Relaxed point defects in CsRbSmYS4 (Pmma)

Each is one defect in a periodic cell, named by the atoms that it adds and removes. Nearby atoms may have rearranged, and its site needn't be the most stable one. Unless it was free, the lattice is the bulk crystal's, which may come from another functional.

One interstitial Sm atom (Cs8Rb8S32Sm9Y8, charge +2, atomic moments summing to 0.5 μB), loosely relaxed in r2SCAN:
65
Lattice="0 8.2417 -7.1339 0 -8.2417 -7.1339 -15.787 0 0" pbc="T T T"
Sm -4.978 -1.576 -12.579
S -2.267 -0.697 -12.244
Cs -11.883 0.064 -11.821
S -6.486 0.364 -11.781
Y -0.135 -2.174 -10.707
Y -7.906 -1.889 -10.56
Y -15.661 2.243 -10.61
Y -7.983 2.293 -10.59
Cs -3.967 4.113 -9.962
S -14.482 -0.012 -9.652
S -14.293 -4.106 -9.556
Cs -3.885 -4.09 -9.462
S -9.363 -4.009 -9.506
S -14.152 4.118 -9.515
Cs -3.911 0.131 -9.365
S -9.383 0.175 -9.442
S -9.377 4.34 -9.428
S -1.342 6.063 -8.526
S -1.448 -6.192 -8.361
Rb -11.853 -1.954 -8.372
Rb -11.879 -6.106 -8.274
S -6.402 -6.06 -8.299
S -1.501 -2.068 -8.32
S -6.381 -1.927 -8.275
Rb -11.774 2.117 -8.259
S -6.356 2.248 -8.281
S -1.468 2.155 -8.327
Rb -11.818 6.293 -8.211
S -6.19 6.363 -7.908
Sm -15.74 -4.143 -7.157
Sm -15.766 -0.017 -7.161
Sm -0.145 8.152 -7.152
Sm -7.999 -8.025 -7.095
Sm -7.906 -3.988 -7.122
Sm -7.858 0.15 -7.091
Sm -15.595 4.092 -7.097
Sm -7.89 4.244 -7.049
Rb -3.38 4.55 -6.866
Rb -3.901 -6.075 -6.047
Rb -3.912 -2.061 -5.962
S -14.234 -2.049 -6.001
S -14.415 -6.273 -5.884
S -9.38 -1.911 -5.896
S -14.217 2.006 -5.942
S -9.412 -6.033 -5.849
S -9.311 2.2 -5.83
S -14.374 6.229 -5.85
S -9.314 6.33 -5.824
Rb -3.93 1.666 -5.722
S -1.396 -4.14 -4.77
Cs -11.834 -4.046 -4.781
S -6.504 -3.951 -4.711
S -1.405 -0.069 -4.729
Cs -11.818 0.06 -4.697
S -1.383 3.902 -4.701
Cs -11.817 4.215 -4.729
S -6.265 4.299 -4.711
S -6.422 0.061 -4.632
Y -15.672 -2.048 -3.633
Y -7.964 -1.922 -3.619
Y -15.692 1.988 -3.539
Y -7.867 2.178 -3.49
S -9.353 0.125 -2.357
S -14.274 -0.041 -2.315
Cs -3.866 -0.007 -2.295

One interstitial Y atom (Cs8Rb8S32Sm8Y9, charge +3), loosely relaxed in r2SCAN:
65
Lattice="0 8.2417 -7.1339 0 -8.2417 -7.1339 -15.787 0 0" pbc="T T T"
Y -5.046 -1.53 -12.684
S -2.519 -0.776 -12.397
Cs -11.914 0.077 -11.83
S -6.509 0.266 -11.713
Y -0.076 -2.24 -10.672
Y -15.629 2.262 -10.587
Y -7.97 2.333 -10.558
Y -8.082 -1.898 -10.51
Cs -3.938 4.098 -9.955
S -14.492 -0.026 -9.659
S -14.27 -4.129 -9.544
Cs -3.865 -4.105 -9.476
S -9.386 -4.031 -9.495
S -14.127 4.125 -9.5
Cs -3.879 0.12 -9.372
S -9.394 0.206 -9.43
S -9.345 4.379 -9.417
S -1.33 6.044 -8.535
S -1.438 -6.198 -8.368
Rb -11.901 -1.952 -8.361
Rb -11.903 -6.122 -8.256
S -6.416 -6.073 -8.282
S -1.485 -2.082 -8.325
S -6.417 -1.913 -8.324
S -1.456 2.151 -8.326
S -6.355 2.277 -8.262
Rb -11.775 2.134 -8.247
Rb -11.832 6.291 -8.215
S -6.153 6.394 -7.917
Sm -15.756 -0.02 -7.164
Sm -0.128 8.142 -7.196
Sm -8.038 -8.022 -7.086
Sm -15.734 -4.161 -7.147
Sm -7.89 -3.982 -7.12
Sm -7.834 0.171 -7.082
Sm -15.591 4.086 -7.087
Sm -7.897 4.274 -7.039
Rb -3.362 4.556 -6.825
Rb -3.888 -6.049 -6.051
S -14.231 -2.058 -6.005
Rb -3.888 -2.083 -5.971
S -14.431 -6.286 -5.877
S -9.355 -1.9 -5.906
S -14.205 1.994 -5.941
S -9.373 -6.02 -5.826
Rb -3.863 1.64 -5.767
S -9.269 2.227 -5.814
S -14.392 6.236 -5.841
S -9.361 6.335 -5.833
S -1.378 -4.149 -4.766
Cs -11.823 -4.045 -4.778
S -6.49 -3.959 -4.715
S -1.388 -0.082 -4.733
Cs -11.813 0.056 -4.694
S -1.353 3.885 -4.686
Cs -11.834 4.2 -4.74
S -6.248 4.497 -4.676
S -6.401 0.098 -4.634
Y -15.658 -2.057 -3.637
Y -7.947 -1.908 -3.648
Y -15.678 1.963 -3.543
Y -7.877 2.138 -3.459
S -9.344 0.116 -2.355
S -14.261 -0.051 -2.309
Cs -3.834 0.002 -2.33

One interstitial Y atom (Cs8Rb8S32Sm8Y9, charge +2, atomic moments summing to 0.6 μB), loosely relaxed in r2SCAN:
65
Lattice="0 8.2417 -7.1339 0 -8.2417 -7.1339 -15.787 0 0" pbc="T T T"
Y -5.18 -1.414 -12.971
S -2.643 -0.617 -12.669
Cs -11.875 0.084 -11.834
S -6.535 0.279 -11.649
Y -15.704 -2.287 -10.583
Y -15.629 2.264 -10.553
Y -7.985 2.287 -10.582
Y -8.015 -1.891 -10.539
Cs -3.968 4.097 -9.874
S -14.442 -0.013 -9.615
S -14.195 -4.168 -9.477
Cs -3.889 -4.063 -9.542
S -9.361 -4.015 -9.51
Cs -3.874 0.077 -9.517
S -14.123 4.124 -9.481
S -9.405 0.17 -9.418
S -9.393 4.336 -9.423
S -1.329 6.007 -8.526
S -1.435 -6.162 -8.376
S -6.411 -6.048 -8.317
S -1.457 -2.088 -8.335
Rb -11.819 -1.97 -8.298
S -6.393 -1.927 -8.299
S -1.455 2.136 -8.298
S -6.351 2.233 -8.256
Rb -11.842 -6.158 -8.221
Rb -11.76 2.115 -8.24
Rb -11.806 6.307 -8.206
S -6.302 6.274 -8.226
Sm -0.215 8.141 -7.159
Sm -7.945 -8.044 -7.064
Sm -15.739 -4.175 -7.1
Sm -7.902 -3.984 -7.097
Sm -15.754 -0.022 -7.144
Sm -7.836 0.14 -7.064
Sm -15.581 4.095 -7.068
Sm -7.908 4.234 -7.072
Rb -3.354 4.603 -6.711
Rb -3.972 -5.925 -6.066
S -14.245 -2.064 -5.978
Rb -3.915 -2.081 -5.952
S -9.338 -1.914 -5.877
S -14.207 1.994 -5.923
S -14.465 -6.307 -5.847
S -9.404 -6.009 -5.849
Rb -3.906 1.621 -5.833
S -9.292 2.197 -5.821
S -14.392 6.253 -5.826
S -9.347 6.322 -5.84
Cs -11.806 -4.03 -4.753
S -6.227 4.578 -4.777
S -1.381 -4.145 -4.73
S -6.488 -3.975 -4.704
S -1.392 -0.066 -4.714
Cs -11.798 0.038 -4.687
Cs -11.795 4.196 -4.736
S -6.39 0.097 -4.619
S -1.285 3.942 -4.641
Y -15.659 -2.051 -3.606
Y -7.905 -1.916 -3.524
Y -15.666 1.948 -3.516
Y -7.908 2.106 -3.453
S -14.279 -0.058 -2.285
Cs -3.85 0.014 -2.282
S -9.375 0.143 -2.347

S in place of one Cs atom (Cs7Rb8S33Sm8Y8, charge +1), relaxed in r2SCAN:
64
Lattice="0 8.2417 -7.1339 0 -8.2417 -7.1339 -15.787 0 0" pbc="T T T"
S -6.51 -0.008 -11.818
S -1.388 -0.008 -11.819
S -11.854 0.325 -10.871
Y -15.74 -2.164 -10.821
Y -7.933 -2.172 -10.829
Y -15.735 2.139 -10.807
Y -7.947 2.143 -10.814
S -13.683 -0.007 -9.788
S -10.032 -0.006 -9.799
S -14.296 -4.159 -9.557
S -9.38 -4.16 -9.56
S -14.302 4.147 -9.557
S -9.375 4.147 -9.557
Cs -3.942 -4.046 -9.487
Cs -3.945 -0.015 -9.541
Cs -3.943 4.034 -9.505
S -6.382 -6.173 -8.356
S -1.504 -6.172 -8.355
S -6.557 -1.98 -8.429
S -1.336 -1.979 -8.427
S -6.541 1.971 -8.427
S -1.357 1.971 -8.423
S -6.38 6.164 -8.366
S -1.504 6.166 -8.364
Rb -11.841 -6.294 -8.232
Rb -11.842 -2.27 -8.237
Rb -11.842 2.292 -8.197
Rb -11.84 6.294 -8.226
Sm -15.772 -4.12 -7.167
Sm -7.905 -4.125 -7.167
Sm -15.781 4.109 -7.173
Sm -7.895 4.113 -7.17
Sm -15.782 0.003 -6.992
Sm -7.89 0.002 -6.982
S -14.313 -6.177 -5.972
S -9.369 -6.182 -5.976
Rb -3.941 -2.082 -5.989
Rb -3.94 2.066 -5.992
S -14.329 6.161 -5.984
S -9.356 6.163 -5.984
Rb -3.944 -6.227 -5.935
S -14.302 -2.066 -5.917
S -9.374 -2.068 -5.918
S -14.307 2.067 -5.903
S -9.369 2.069 -5.904
Rb -3.943 6.214 -5.943
Cs -11.842 -4.244 -4.751
S -6.4 -4.124 -4.757
S -1.492 -4.127 -4.762
S -6.381 -0.006 -4.766
S -1.5 -0.003 -4.767
S -6.386 4.107 -4.755
S -1.5 4.111 -4.758
Cs -11.837 0.001 -4.742
Cs -11.841 4.287 -4.745
Y -15.781 -2.075 -3.553
Y -7.898 -2.07 -3.549
Y -15.78 2.062 -3.543
Y -7.896 2.055 -3.542
S -14.332 -0.009 -2.419
S -9.352 -0.007 -2.418
Cs -3.943 0.001 -2.395
Sm -15.774 -0.003 -0.004
Sm -7.902 -0.007 -0.009

S in place of one Cs atom (Cs7Rb8S33Sm8Y8, charge -1), relaxed in r2SCAN:
64
Lattice="0 8.2417 -7.1339 0 -8.2417 -7.1339 -15.787 0 0" pbc="T T T"
Sm -15.549 0.02 -14.175
S -13.058 -0.78 -13.064
S -6.357 -0.003 -11.898
S -1.451 0.02 -11.859
Y -7.878 -2.056 -10.73
Y -7.866 2.04 -10.729
Y -15.785 2.069 -10.696
Y -0.089 -2.02 -10.519
S -9.323 -0.004 -9.57
S -9.312 4.105 -9.563
S -14.315 -4.09 -9.474
S -9.358 -4.13 -9.546
Cs -3.929 -4.149 -9.497
S -14.364 0.007 -9.487
Cs -3.96 0.001 -9.542
S -14.312 4.138 -9.497
Cs -3.945 4.155 -9.496
Rb -11.833 -1.991 -8.501
Rb -11.826 1.982 -8.513
Rb -11.692 6.134 -8.469
S -6.389 -6.18 -8.363
S -6.381 -2.068 -8.352
S -6.367 2.058 -8.353
S -6.374 6.197 -8.371
S -1.419 -6.204 -8.303
S -1.543 2.041 -8.338
S -1.422 6.229 -8.303
S -1.566 -2.021 -8.246
Rb -11.848 -6.33 -8.131
Sm -7.882 0.003 -7.169
Sm -0.089 4.034 -7.201
Sm -7.883 -4.134 -7.142
Sm -0.03 -4.101 -7.081
Sm -15.776 0.02 -7.07
Sm -7.852 4.138 -7.142
Sm -7.893 8.241 -7.132
S -9.35 2.079 -5.952
S -9.327 -6.186 -5.918
Rb -3.905 -6.173 -5.939
S -9.356 -2.055 -5.939
S -14.302 -2.027 -5.901
Rb -3.962 -2.034 -5.9
S -14.303 2.09 -5.926
Rb -3.951 2.056 -5.921
S -9.293 6.174 -5.944
Rb -3.9 6.206 -5.945
S -14.354 -5.987 -5.834
S -14.459 5.96 -5.729
Cs -11.808 -4.174 -4.768
S -6.363 -4.115 -4.752
Cs -11.817 0.05 -4.787
Cs -11.797 4.265 -4.78
S -1.52 -4.077 -4.682
S -6.376 0.01 -4.746
S -1.498 0.037 -4.691
S -6.349 4.113 -4.743
S -1.464 4.163 -4.718
Y -7.854 -2.057 -3.592
Y -7.874 2.071 -3.586
Y -15.782 -2.025 -3.539
Y -15.759 2.091 -3.53
S -14.281 0.022 -2.437
S -9.337 0.004 -2.434
Cs -3.908 0.015 -2.331

S in place of one Cs atom (Cs7Rb8S33Sm8Y8, charge -3), relaxed in r2SCAN:
64
Lattice="0 8.2417 -7.1339 0 -8.2417 -7.1339 -15.787 0 0" pbc="T T T"
Sm -15.586 -0.001 -14.162
Sm -8.663 -0.002 -13.925
S -11.321 -0.006 -13.214
S -1.506 0 -11.882
S -6.485 0.002 -11.849
Y -0.081 -2.083 -10.661
Y -0.081 2.082 -10.66
Y -7.757 -2.11 -10.577
Y -7.76 2.113 -10.578
Rb -11.76 -1.693 -10.293
Rb -11.764 1.676 -10.329
Cs -3.961 -0.001 -9.554
S -14.352 -4.114 -9.52
S -14.472 0 -9.496
S -14.355 4.113 -9.52
S -9.334 -4.115 -9.424
S -9.158 0.002 -9.421
S -9.335 4.118 -9.424
Cs -3.965 -4.259 -9.344
Cs -3.965 4.26 -9.345
Rb -11.865 -6.1 -8.257
S -1.581 -2.082 -8.297
S -1.581 2.082 -8.297
Rb -11.869 6.1 -8.272
S -6.528 -6.263 -8.158
S -1.446 -6.241 -8.238
S -6.245 -2.061 -8.224
S -6.244 2.063 -8.226
S -1.448 6.242 -8.24
S -6.527 6.265 -8.159
Sm -0.034 -4.116 -7.082
Sm -0.099 0 -7.106
Sm -0.037 4.118 -7.082
Sm -7.807 -4.096 -7.027
Sm -7.78 0.002 -7.029
Sm -7.805 4.099 -7.027
Rb -4.027 -6.208 -5.869
S -14.458 -2.013 -5.869
S -14.459 2.015 -5.869
Rb -4.027 6.211 -5.869
S -14.364 -6.064 -5.786
S -9.214 -1.991 -5.812
Rb -3.947 -2.025 -5.835
S -9.213 1.996 -5.81
Rb -3.947 2.026 -5.836
S -14.366 6.066 -5.786
S -9.27 -5.807 -5.592
S -9.262 5.809 -5.588
Cs -11.835 3.799 -5.051
Cs -11.834 -3.78 -5.03
Cs -11.821 0.006 -4.969
S -1.58 -4.1 -4.674
S -1.581 4.1 -4.674
S -6.257 -4.053 -4.597
S -6.31 0.001 -4.577
S -1.576 0 -4.634
S -6.254 4.055 -4.597
Y -0.05 -2.048 -3.499
Y -0.05 2.049 -3.5
Y -7.863 -2.031 -3.401
Y -7.863 2.035 -3.401
S -14.304 0 -2.419
S -9.455 0.001 -2.415
Cs -4.019 0.002 -2.154

S in place of one Cs atom (Cs7Rb8S33Sm8Y8, charge +2, atomic moments summing to 0.6 μB), loosely relaxed in r2SCAN:
64
Lattice="0 8.2417 -7.1339 0 -8.2417 -7.1339 -15.787 0 0" pbc="T T T"
S -6.513 -0.006 -11.828
S -1.388 -0.007 -11.823
S -11.864 0.323 -10.961
Y -7.837 -2.235 -10.863
Y -0.048 -2.227 -10.867
Y -0.02 2.193 -10.852
Y -7.869 2.199 -10.848
S -13.561 0.033 -9.867
S -10.163 0.031 -9.882
S -14.31 -4.127 -9.568
S -9.374 -4.127 -9.575
S -14.304 4.122 -9.563
S -9.382 4.12 -9.568
Cs -3.943 -4.063 -9.47
Cs -3.944 -0.009 -9.546
Cs -3.943 4.046 -9.485
S -6.546 -1.979 -8.434
S -1.335 -1.979 -8.435
S -6.543 1.966 -8.434
S -1.345 1.967 -8.436
S -6.389 6.158 -8.352
S -1.487 6.159 -8.354
S -6.397 -6.171 -8.343
S -1.485 -6.171 -8.348
Rb -11.839 -6.288 -8.235
Rb -11.842 -2.307 -8.183
Rb -11.839 6.294 -8.222
Rb -11.841 2.346 -8.131
Sm -15.771 -4.112 -7.169
Sm -7.908 -4.111 -7.183
Sm -15.777 4.097 -7.177
Sm -7.9 4.102 -7.189
Sm -15.765 8.235 -7.132
Sm -7.817 -0.003 -6.939
Sm -0.072 0 -6.932
S -14.302 -6.171 -5.958
S -9.366 -6.171 -5.959
Rb -3.945 -2.071 -5.988
Rb -3.942 2.048 -5.995
S -14.322 6.154 -5.959
S -9.351 6.153 -5.955
Rb -3.943 6.211 -5.954
Rb -3.943 -6.227 -5.944
S -14.317 -2.045 -5.921
S -9.352 -2.047 -5.916
S -14.317 2.041 -5.911
S -9.35 2.042 -5.909
Cs -11.841 -4.187 -4.754
S -6.378 -4.092 -4.779
S -1.519 -4.096 -4.773
S -6.358 4.064 -4.781
S -1.535 4.069 -4.774
Cs -11.84 -0.002 -4.734
S -6.365 -0.008 -4.717
S -1.531 -0.006 -4.713
Cs -11.84 4.233 -4.743
Y -15.775 -2.07 -3.536
Y -7.902 -2.069 -3.521
Y -7.9 2.049 -3.517
Y -15.776 2.05 -3.528
S -14.322 -0.009 -2.411
S -9.366 -0.007 -2.417
Cs -3.944 -0.003 -2.336
Sm -7.913 -0.012 -0.013

S in place of one Cs atom (Cs7Rb8S33Sm8Y8, charge -2, atomic moments summing to 0.6 μB), loosely relaxed in r2SCAN:
64
Lattice="0 8.2417 -7.1339 0 -8.2417 -7.1339 -15.787 0 0" pbc="T T T"
Sm -15.746 0.019 -14.2
Sm -8.269 0.007 -14.116
S -10.908 -0.548 -13.423
S -1.548 0.016 -11.859
S -6.439 0.038 -11.842
Rb -11.864 0.993 -10.936
Y -0.06 -2.056 -10.659
Y -0.091 2.071 -10.657
Y -7.784 -2.056 -10.567
Y -7.837 2.112 -10.626
S -14.328 -4.103 -9.485
S -14.465 -0.014 -9.473
S -9.233 -0.008 -9.452
Cs -3.954 -0.006 -9.505
S -14.448 4.108 -9.531
S -9.292 4.146 -9.47
Cs -3.965 -4.165 -9.373
S -9.348 -4.09 -9.439
Cs -3.968 4.216 -9.425
Rb -11.969 5.922 -8.511
Rb -11.807 -1.949 -8.357
S -1.487 -6.169 -8.264
S -1.535 -2.058 -8.267
S -6.308 2.061 -8.281
S -1.572 2.084 -8.292
S -1.519 6.241 -8.284
Rb -11.822 -6.288 -8.177
S -6.497 -6.203 -8.212
S -6.316 -2.025 -8.22
S -6.464 6.281 -8.244
Sm -0.01 -4.102 -7.08
Sm -0.057 0.044 -7.076
Sm -7.796 4.104 -7.092
Sm -0.055 4.148 -7.078
Sm -7.857 -4.077 -7.048
Sm -7.859 0.046 -7.044
Rb -4.012 -6.17 -5.889
S -14.356 -2.006 -5.875
S -9.347 -1.983 -5.864
Rb -3.948 -2.017 -5.86
S -14.418 2.105 -5.851
Rb -3.951 2.063 -5.871
S -14.415 6.177 -5.851
Rb -4.009 6.233 -5.894
S -14.326 -6.13 -5.821
S -9.266 2.101 -5.841
S -9.346 -5.913 -5.725
S -9.181 5.939 -5.689
Cs -11.84 0.186 -4.841
Cs -11.845 4.25 -4.82
S -6.328 -4.059 -4.659
S -1.56 -4.095 -4.705
Cs -11.839 -3.892 -4.68
S -6.34 0.025 -4.655
S -1.556 0.023 -4.66
S -1.578 4.129 -4.668
S -6.286 4.115 -4.639
Y -7.867 -2.012 -3.479
Y -0.064 -2.036 -3.514
Y -7.863 2.089 -3.482
Y -0.038 2.085 -3.509
S -9.375 0.038 -2.473
S -14.338 0.007 -2.386
Cs -4.001 0.056 -2.244

S in place of one Rb atom (Cs8Rb7S33Sm8Y8, charge +1), relaxed in r2SCAN:
64
Lattice="0 8.2417 -7.1339 0 -8.2417 -7.1339 -15.787 0 0" pbc="T T T"
Sm -15.722 0.011 -14.194
S -6.366 0.006 -11.891
Cs -11.757 0.046 -11.825
S -1.352 -0.019 -11.772
Y -0.061 -2.27 -10.809
Y -0.082 2.243 -10.765
Y -7.86 -2.054 -10.707
Y -7.876 2.072 -10.698
S -14.3 -4.161 -9.587
S -9.307 -0.012 -9.561
S -14.4 4.222 -9.602
S -9.363 -4.111 -9.544
Cs -3.977 -4.13 -9.524
Cs -3.965 0.004 -9.539
S -9.293 4.138 -9.548
Cs -3.986 4.157 -9.524
S -14.181 0.356 -9.387
S -1.436 -2.075 -8.425
S -6.375 2.063 -8.356
S -1.487 2.088 -8.368
S -1.493 6.283 -8.361
Rb -11.743 -6.182 -8.325
S -6.387 -6.171 -8.342
S -1.476 -6.181 -8.275
S -6.376 -2.059 -8.346
Rb -11.713 -1.983 -8.306
Rb -11.755 6.027 -8.335
S -6.374 6.194 -8.332
S -12.976 1.222 -7.91
Sm -0.068 4.232 -7.293
Sm -15.735 -4.086 -7.123
Sm -7.878 -4.112 -7.14
Sm -0.143 -0.056 -7.128
Sm -7.894 0.019 -7.147
Sm -7.887 4.111 -7.144
S -14.132 2.063 -6.373
S -14.333 -1.987 -5.955
Rb -4.029 -2.04 -5.966
Rb -4.024 2.067 -5.972
S -9.356 -6.175 -5.929
Rb -4.001 -6.184 -5.924
S -14.301 -6.134 -5.9
S -9.355 -2.062 -5.922
S -9.316 2.061 -5.905
S -14.3 6.144 -5.902
S -9.357 6.192 -5.926
Rb -3.997 6.196 -5.94
S -6.361 -4.113 -4.76
S -1.524 -4.031 -4.795
Cs -11.768 0.021 -4.783
S -1.412 3.993 -4.791
Cs -11.745 4.077 -4.839
S -6.372 0.001 -4.744
S -1.485 0.079 -4.748
S -6.355 4.131 -4.745
Cs -11.789 -4.146 -4.633
Y -7.865 -2.063 -3.566
Y -0.009 -1.987 -3.594
Y -7.869 2.065 -3.584
Y -0.075 2 -3.362
S -14.293 0.029 -2.395
S -9.36 -0.001 -2.404
Cs -3.993 0.028 -2.385
Sm -7.879 0.004 -0.011

S in place of one Rb atom (Cs8Rb7S33Sm8Y8, charge -1), relaxed in r2SCAN:
64
Lattice="0 8.2417 -7.1339 0 -8.2417 -7.1339 -15.787 0 0" pbc="T T T"
S -6.351 0.016 -11.886
S -1.454 0.028 -11.858
Cs -11.795 0.061 -11.7
Y -0.09 -2.182 -10.762
Y -0.108 2.26 -10.778
Y -7.829 -2.048 -10.696
Y -7.857 2.063 -10.676
S -14.533 0.066 -9.859
S -14.302 -4.079 -9.556
S -14.408 4.205 -9.581
S -9.317 -4.131 -9.547
Cs -3.937 -4.106 -9.466
S -9.244 -0.031 -9.54
Cs -3.905 0.02 -9.505
S -9.268 4.147 -9.533
Cs -3.939 4.171 -9.489
S -13.12 0.623 -8.455
S -1.437 -2.006 -8.354
S -1.459 2.105 -8.363
Rb -11.817 -6.203 -8.33
S -6.382 -6.181 -8.322
S -1.493 -6.155 -8.297
Rb -11.691 -2.211 -8.259
S -6.361 -2.06 -8.325
S -6.357 2.076 -8.334
Rb -11.819 6.056 -8.33
S -6.368 6.22 -8.323
S -1.494 6.256 -8.324
Sm -15.771 -4.063 -7.165
Sm -15.587 0.099 -7.182
Sm -15.782 4.157 -7.16
Sm -15.751 -8.203 -7.119
Sm -7.889 -8.233 -7.127
Sm -7.857 -4.113 -7.12
Sm -7.867 0.017 -7.132
Sm -7.862 4.132 -7.126
Rb -3.927 -1.994 -5.972
Rb -3.928 2.063 -5.968
S -9.352 -6.164 -5.909
Rb -3.949 -6.169 -5.939
S -14.3 -6.108 -5.927
S -14.306 -2.069 -5.889
S -9.33 -2.063 -5.896
S -9.263 2.08 -5.89
S -14.3 6.199 -5.922
S -9.348 6.197 -5.903
Rb -3.948 6.224 -5.947
S -14.407 2.209 -5.766
Cs -11.841 0.103 -4.949
S -1.563 -4.013 -4.798
S -1.469 0.047 -4.79
Cs -11.807 4.085 -4.845
S -1.576 4.126 -4.757
S -6.348 -4.115 -4.74
S -6.349 0.002 -4.729
S -6.333 4.134 -4.73
Cs -11.82 -4.159 -4.584
Y -7.847 -2.053 -3.554
Y -0.017 -1.969 -3.577
Y -7.839 2.062 -3.572
Y -0.044 2.063 -3.542
S -14.28 0.039 -2.406
S -9.359 0.005 -2.413
Cs -3.92 0.04 -2.391

S in place of one Rb atom (Cs8Rb7S33Sm8Y8, charge -3), loosely relaxed in r2SCAN:
64
Lattice="0 8.2417 -7.1339 0 -8.2417 -7.1339 -15.787 0 0" pbc="T T T"
Sm -0.016 0.009 -14.253
S -6.211 0.039 -12.025
S -1.565 0.019 -11.897
Cs -11.837 0.11 -11.503
Y -7.743 -2.09 -10.789
Y -7.779 2.107 -10.785
Y -0.08 -2.054 -10.707
Y -0.059 2.064 -10.688
S -9.047 -0.03 -10.011
S -14.376 -4.132 -9.56
S -9.334 -4.088 -9.585
S -14.514 -0.028 -9.577
S -9.228 4.179 -9.597
Cs -3.975 -4.065 -9.461
Cs -4.019 0.008 -9.487
Cs -3.986 4.123 -9.504
S -14.433 4.153 -9.538
S -6.477 -1.991 -8.356
S -6.466 2.053 -8.371
S -6.346 6.242 -8.364
Rb -11.79 -6.191 -8.348
S -1.518 -6.167 -8.316
S -6.343 -6.127 -8.297
Rb -11.906 -2.178 -8.293
S -1.522 -2.055 -8.315
S -1.533 2.069 -8.332
Rb -11.776 6.045 -8.341
S -1.529 6.208 -8.336
S -11.177 0.745 -7.783
Sm -8.582 0.172 -7.328
Sm -7.892 -4.036 -7.181
Sm -7.845 4.145 -7.169
Sm -7.867 -8.208 -7.142
Sm -0.022 -4.102 -7.123
Sm -15.758 0.019 -7.129
Sm -0.034 4.124 -7.119
S -9.362 -6.136 -5.978
Rb -3.938 -6.126 -5.974
Rb -4.043 -1.968 -5.995
Rb -4.026 2.015 -6
S -9.347 6.216 -5.979
Rb -3.934 6.204 -5.998
S -14.333 -6.169 -5.911
S -14.347 -2.076 -5.881
S -9.412 -2.131 -5.86
S -14.462 2.092 -5.853
S -14.337 6.204 -5.907
S -9.193 2.325 -5.699
Cs -11.84 4.042 -4.942
S -6.307 -4.047 -4.815
S -6.432 0.034 -4.792
S -6.216 4.139 -4.795
S -1.555 -4.103 -4.749
S -1.551 -0.004 -4.746
Cs -11.838 0.098 -4.746
S -1.585 4.133 -4.733
Cs -11.821 -4.199 -4.563
Y -0.058 -2.051 -3.565
Y -7.844 -1.995 -3.617
Y -0.081 2.064 -3.569
Y -7.769 2.076 -3.55
S -14.373 0.007 -2.387
S -9.337 0.033 -2.397
Cs -3.983 0.051 -2.406

S in place of one Rb atom (Cs8Rb7S33Sm8Y8, charge -2, atomic moments summing to 0.6 μB), loosely relaxed in r2SCAN:
64
Lattice="0 8.2417 -7.1339 0 -8.2417 -7.1339 -15.787 0 0" pbc="T T T"
S -6.315 0.031 -11.945
S -1.554 0.015 -11.896
Cs -11.869 0.079 -11.668
Y -7.792 -2.106 -10.758
Y -7.839 2.117 -10.761
Y -0.068 -2.048 -10.705
Y -0.048 2.063 -10.689
S -9.177 -0.054 -9.876
S -14.361 -4.121 -9.553
S -14.464 -0.024 -9.559
S -9.249 4.189 -9.58
S -9.343 -4.09 -9.546
Cs -3.975 -4.083 -9.468
Cs -4.007 0.012 -9.495
S -14.424 4.147 -9.544
Cs -3.982 4.136 -9.501
Rb -11.823 -6.188 -8.351
S -6.464 2.063 -8.366
S -1.512 -6.173 -8.33
S -6.37 -6.143 -8.287
Rb -11.9 -2.093 -8.322
S -1.534 -2.058 -8.328
S -6.474 -1.992 -8.338
S -1.538 2.072 -8.339
Rb -11.816 6.039 -8.345
S -6.388 6.233 -8.346
S -1.53 6.212 -8.341
S -10.81 0.851 -8.073
Sm -8.274 0.132 -7.227
Sm -7.897 -8.212 -7.129
Sm -0.011 -8.236 -7.134
Sm -7.899 -4.059 -7.146
Sm -0.026 -4.102 -7.128
Sm -0.014 0.016 -7.137
Sm -7.887 4.142 -7.148
Sm -0.032 4.128 -7.131
Rb -3.951 -6.151 -5.95
S -9.382 -6.141 -5.952
Rb -4.018 -2.001 -5.973
Rb -4.004 2.042 -5.98
S -9.366 6.205 -5.956
Rb -3.952 6.209 -5.972
S -14.339 -6.166 -5.919
S -14.338 -2.06 -5.905
S -9.404 -2.102 -5.879
S -14.429 2.082 -5.887
S -14.338 6.196 -5.913
S -9.242 2.267 -5.691
Cs -11.821 0.118 -4.909
Cs -11.852 4.088 -4.861
S -6.342 -4.073 -4.776
S -1.548 -4.109 -4.75
S -6.433 0.034 -4.794
S -6.28 4.137 -4.768
S -1.549 0 -4.74
S -1.569 4.133 -4.735
Cs -11.839 -4.18 -4.581
Y -0.046 -2.052 -3.569
Y -7.867 -2.004 -3.605
Y -0.058 2.066 -3.578
Y -7.803 2.072 -3.533
S -14.337 0.007 -2.413
S -9.364 0.026 -2.402
Cs -3.985 0.039 -2.402
